Relaxed structures: Fm-3m Li2O(111) on R-3c Ga2O3(01-12)

6 cells of Li2O(111) on 2 of Ga2O3(01-12), with [1-21] along [01-1-1]; the film is strained by +3.0% and −4.8% in the plane and +0.7% along its normal. The learned potential PET-MAD placed the film on the substrate, for up to three pairs of terminations. DFT then relaxed up to 6 Å on each side of the interface, with the rest of the substrate held and the rest of the film rigid, and the same atoms of each slab alone.

The interface (40 Ga, 84 Li and 102 O atoms), relaxed in r2SCAN+rVV10:
226
Lattice="0 5.3197 0 -9.971 0 0 0 0 50.4" pbc="T T F"
O -8.208 0.865 7.438
O -3.223 0.865 7.438
O -9.237 3.525 7.438
O -4.252 3.525 7.438
Ga -7.651 2.64 7.863
Ga -2.666 2.64 7.863
Ga -9.793 5.299 7.863
Ga -4.808 5.299 7.863
O -5.942 1.434 8.427
O -0.957 1.434 8.427
O -6.517 4.095 8.427
O -1.532 4.095 8.427
Ga -7.432 0.275 9.239
Ga -2.447 0.275 9.239
Ga -5.028 2.933 9.239
Ga -0.043 2.933 9.239
O -8.258 2.186 9.67
O -3.272 2.186 9.67
O -9.186 4.846 9.669
O -4.201 4.846 9.669
O -6.71 0.429 11.024
O -1.725 0.429 11.024
O -5.751 3.087 11.023
O -0.766 3.087 11.023
Ga -7.48 2.326 11.395
Ga -2.495 2.326 11.395
Ga -9.968 4.985 11.393
Ga -4.983 4.985 11.393
O -8.991 1.133 12.152
O -4.005 1.133 12.152
O -8.458 3.793 12.152
O -3.473 3.793 12.152
Ga -4.986 2.605 12.916
Ga 0 2.605 12.916
Ga -7.478 5.265 12.916
Ga -2.493 5.265 12.916
O -6.722 1.842 13.254
O -1.736 1.842 13.254
O -5.742 4.502 13.254
O -0.756 4.502 13.254
O -8.235 0.101 14.681
O -3.249 0.101 14.681
O -9.215 2.76 14.681
O -4.229 2.76 14.681
Ga -7.478 1.997 15.019
Ga -2.493 1.997 15.019
Ga -4.986 4.657 15.019
Ga 0 4.657 15.019
O -5.966 0.809 15.783
O -0.98 0.809 15.783
O -6.498 3.469 15.783
O -1.513 3.469 15.783
Ga -4.986 2.281 16.547
Ga 0 2.281 16.547
Ga -7.478 4.941 16.547
Ga -2.493 4.941 16.547
O -8.235 1.518 16.885
O -3.249 1.518 16.885
O -9.215 4.178 16.885
O -4.229 4.178 16.885
O -5.742 2.437 18.312
O -0.756 2.437 18.312
O -6.722 5.097 18.312
O -1.736 5.097 18.312
Ga -7.478 1.674 18.649
Ga -2.493 1.674 18.649
Ga -4.986 4.333 18.649
Ga 0 4.333 18.649
O -8.992 0.477 19.392
O -4.002 0.486 19.403
O -8.463 3.14 19.386
O -3.467 3.148 19.402
Ga -9.969 1.95 20.138
Ga -4.997 1.948 20.157
Ga -7.493 4.601 20.164
Ga -2.483 4.61 20.176
O -6.716 1.178 20.517
O -1.725 1.197 20.531
O -5.757 3.856 20.514
O -0.753 3.854 20.546
O -9.177 2.052 21.844
O -4.259 2.145 21.891
O -8.219 4.714 21.92
O -3.239 4.802 21.912
Ga -2.548 1.398 22.248
Ga -4.99 4.036 22.249
Ga -7.426 1.264 22.302
Ga -9.966 3.996 22.319
O -5.931 0.164 23.113
O -6.54 2.748 23.136
O -1.543 2.81 23.109
O -0.954 0.108 23.186
Ga -9.848 1.612 23.572
Ga -4.917 1.756 23.844
Ga -2.617 4.431 23.843
Ga -7.549 4.238 23.882
O -8.275 0.754 24.102
O -3.188 0.967 24.069
O -9.244 3.358 24.09
O -4.322 3.602 24.051
Li -2.051 2.355 24.998
Li -5.386 4.998 24.983
Li -7.011 2.212 25.39
O -2.46 4.124 25.749
O -6.842 4.164 25.672
Li -0.797 5.112 25.661
O -5.148 1.445 25.762
Li -8.309 0.059 25.896
Li -9.473 2.681 25.937
Li -4.319 3.166 25.944
Li -2.99 0.618 26.075
O -1.16 1.555 26.35
O -8.066 1.652 26.786
O -9.594 4.326 26.792
Li -6.425 0.826 27.058
Li -1.248 3.4 27.087
Li -7.96 3.465 27.205
Li -9.653 0.799 27.374
Li -1.522 1.541 28.355
Li -4.59 1.621 28.498
Li -3.041 4.274 28.534
Li -7.971 1.626 28.595
Li -9.641 4.247 28.594
Li -6.219 4.21 28.638
O -6.248 0.692 29.11
O -1.401 3.349 29.137
O -3.035 0.698 29.181
O -7.895 3.388 29.238
O -4.629 3.361 29.182
O -9.661 0.698 29.28
Li -9.713 2.453 29.839
Li -1.342 5.159 29.842
Li -6.287 2.45 29.861
Li -2.982 2.48 29.861
Li -7.98 5.144 29.855
Li -4.628 5.164 29.862
Li -9.639 0.666 31.177
Li -6.316 0.666 31.177
Li -2.992 0.666 31.177
Li -7.978 3.326 31.177
Li -4.654 3.326 31.177
Li -1.33 3.326 31.177
O -9.64 2.448 31.844
O -6.316 2.448 31.844
O -2.992 2.448 31.844
O -7.978 5.107 31.844
O -4.654 5.107 31.844
O -1.331 5.107 31.844
Li -7.977 1.569 32.511
Li -4.654 1.569 32.511
Li -1.33 1.569 32.511
Li -9.639 4.229 32.511
Li -6.316 4.229 32.511
Li -2.992 4.229 32.511
Li -9.639 2.439 33.832
Li -6.316 2.439 33.832
Li -2.992 2.439 33.832
Li -7.978 5.099 33.832
Li -4.654 5.099 33.832
Li -1.33 5.099 33.832
O -7.978 1.561 34.498
O -4.654 1.561 34.498
O -1.331 1.561 34.498
O -9.64 4.221 34.498
O -6.316 4.221 34.498
O -2.992 4.221 34.498
Li -9.639 0.682 35.165
Li -6.316 0.682 35.165
Li -2.992 0.682 35.165
Li -7.977 3.342 35.165
Li -4.654 3.342 35.165
Li -1.33 3.342 35.165
Li -7.978 1.553 36.486
Li -4.654 1.553 36.486
Li -1.33 1.553 36.486
Li -9.639 4.213 36.486
Li -6.316 4.213 36.486
Li -2.992 4.213 36.486
O -9.64 0.674 37.153
O -6.316 0.674 37.153
O -2.992 0.674 37.153
O -7.978 3.334 37.153
O -4.654 3.334 37.153
O -1.331 3.334 37.153
Li -9.639 2.456 37.819
Li -6.316 2.456 37.819
Li -2.992 2.456 37.819
Li -7.977 5.115 37.819
Li -4.654 5.115 37.819
Li -1.33 5.115 37.819
Li -9.638 0.647 39.124
Li -6.315 0.647 39.124
Li -2.991 0.647 39.124
Li -7.976 3.307 39.124
Li -4.653 3.307 39.124
Li -1.329 3.307 39.124
O -9.635 2.427 39.776
O -6.311 2.427 39.776
O -2.987 2.427 39.776
O -7.973 5.087 39.776
O -4.649 5.087 39.776
O -1.326 5.087 39.776
Li -7.977 1.539 40.443
Li -4.654 1.539 40.443
Li -1.33 1.539 40.443
Li -9.639 4.199 40.443
Li -6.315 4.199 40.443
Li -2.992 4.199 40.443
Li -9.636 2.392 41.752
Li -6.312 2.392 41.752
Li -2.989 2.392 41.752
Li -7.974 5.052 41.752
Li -4.65 5.052 41.752
Li -1.327 5.052 41.752
O -7.976 1.508 42.418
O -4.653 1.508 42.418
O -1.329 1.508 42.418
O -9.638 4.168 42.418
O -6.314 4.168 42.418
O -2.991 4.168 42.418
Li -9.639 0.607 43.057
Li -6.315 0.607 43.057
Li -2.991 0.607 43.057
Li -7.977 3.267 43.057
Li -4.653 3.267 43.057
Li -1.33 3.267 43.057

The strained slab of Fm-3m Li2O(111) alone (84 Li and 42 O atoms), relaxed in r2SCAN+rVV10:
126
Lattice="0 5.3197 0 -9.971 0 0 0 0 30.24" pbc="T T F"
Li -9.66 2.52 6.536
Li -6.334 2.519 6.537
Li -3.011 2.52 6.536
Li -7.996 5.179 6.535
Li -4.673 5.179 6.537
Li -1.349 5.179 6.538
O -7.996 1.624 7.174
O -4.673 1.624 7.174
O -1.349 1.624 7.174
O -9.658 4.284 7.174
O -6.334 4.284 7.174
O -3.01 4.284 7.174
Li -9.656 0.74 7.845
Li -6.336 0.739 7.845
Li -3.011 0.739 7.845
Li -7.996 3.399 7.845
Li -4.672 3.399 7.846
Li -1.348 3.398 7.846
Li -7.996 1.589 9.161
Li -4.673 1.589 9.16
Li -1.349 1.589 9.16
Li -9.658 4.249 9.16
Li -6.334 4.249 9.161
Li -3.01 4.249 9.16
O -9.658 0.707 9.826
O -6.334 0.706 9.826
O -3.01 0.706 9.826
O -7.996 3.366 9.826
O -4.672 3.366 9.826
O -1.348 3.366 9.826
Li -9.658 2.484 10.492
Li -6.334 2.484 10.492
Li -3.011 2.484 10.492
Li -7.996 5.144 10.492
Li -4.672 5.144 10.492
Li -1.349 5.144 10.492
Li -9.658 0.674 11.8
Li -6.334 0.674 11.8
Li -3.01 0.674 11.8
Li -7.996 3.334 11.8
Li -4.672 3.334 11.8
Li -1.348 3.334 11.8
O -9.658 2.455 12.467
O -6.334 2.455 12.467
O -3.01 2.455 12.467
O -7.996 5.115 12.467
O -4.672 5.115 12.467
O -1.349 5.115 12.467
Li -7.996 1.577 13.134
Li -4.672 1.577 13.134
Li -1.348 1.577 13.134
Li -9.657 4.237 13.134
Li -6.334 4.237 13.134
Li -3.01 4.237 13.134
Li -9.658 2.447 14.455
Li -6.334 2.447 14.455
Li -3.01 2.447 14.455
Li -7.996 5.107 14.455
Li -4.672 5.107 14.455
Li -1.348 5.107 14.455
O -7.996 1.569 15.121
O -4.672 1.569 15.121
O -1.349 1.569 15.121
O -9.658 4.229 15.121
O -6.334 4.229 15.121
O -3.01 4.229 15.121
Li -9.657 0.69 15.788
Li -6.334 0.69 15.788
Li -3.01 0.69 15.788
Li -7.996 3.35 15.788
Li -4.672 3.35 15.788
Li -1.348 3.35 15.788
Li -7.996 1.56 17.109
Li -4.672 1.56 17.109
Li -1.348 1.56 17.109
Li -9.658 4.22 17.109
Li -6.334 4.22 17.109
Li -3.01 4.22 17.109
O -9.658 0.682 17.776
O -6.334 0.682 17.776
O -3.01 0.682 17.776
O -7.996 3.342 17.776
O -4.672 3.342 17.776
O -1.349 3.342 17.776
Li -9.657 2.463 18.443
Li -6.334 2.463 18.443
Li -3.01 2.463 18.443
Li -7.996 5.123 18.443
Li -4.672 5.123 18.443
Li -1.348 5.123 18.443
Li -9.656 0.655 19.748
Li -6.333 0.655 19.748
Li -3.009 0.655 19.748
Li -7.994 3.315 19.748
Li -4.671 3.315 19.748
Li -1.347 3.315 19.748
O -9.653 2.435 20.4
O -6.329 2.435 20.4
O -3.005 2.435 20.4
O -7.991 5.095 20.4
O -4.667 5.095 20.4
O -1.344 5.095 20.4
Li -7.995 1.547 21.066
Li -4.671 1.547 21.066
Li -1.348 1.547 21.066
Li -9.657 4.207 21.066
Li -6.333 4.207 21.066
Li -3.01 4.207 21.066
Li -9.654 2.4 22.375
Li -6.33 2.4 22.375
Li -3.006 2.4 22.375
Li -7.992 5.059 22.375
Li -4.668 5.059 22.375
Li -1.345 5.059 22.375
O -7.994 1.516 23.042
O -4.671 1.516 23.042
O -1.347 1.516 23.042
O -9.656 4.176 23.042
O -6.332 4.176 23.042
O -3.009 4.176 23.042
Li -9.657 0.615 23.68
Li -6.333 0.615 23.68
Li -3.009 0.615 23.68
Li -7.995 3.274 23.68
Li -4.671 3.274 23.68
Li -1.348 3.274 23.68
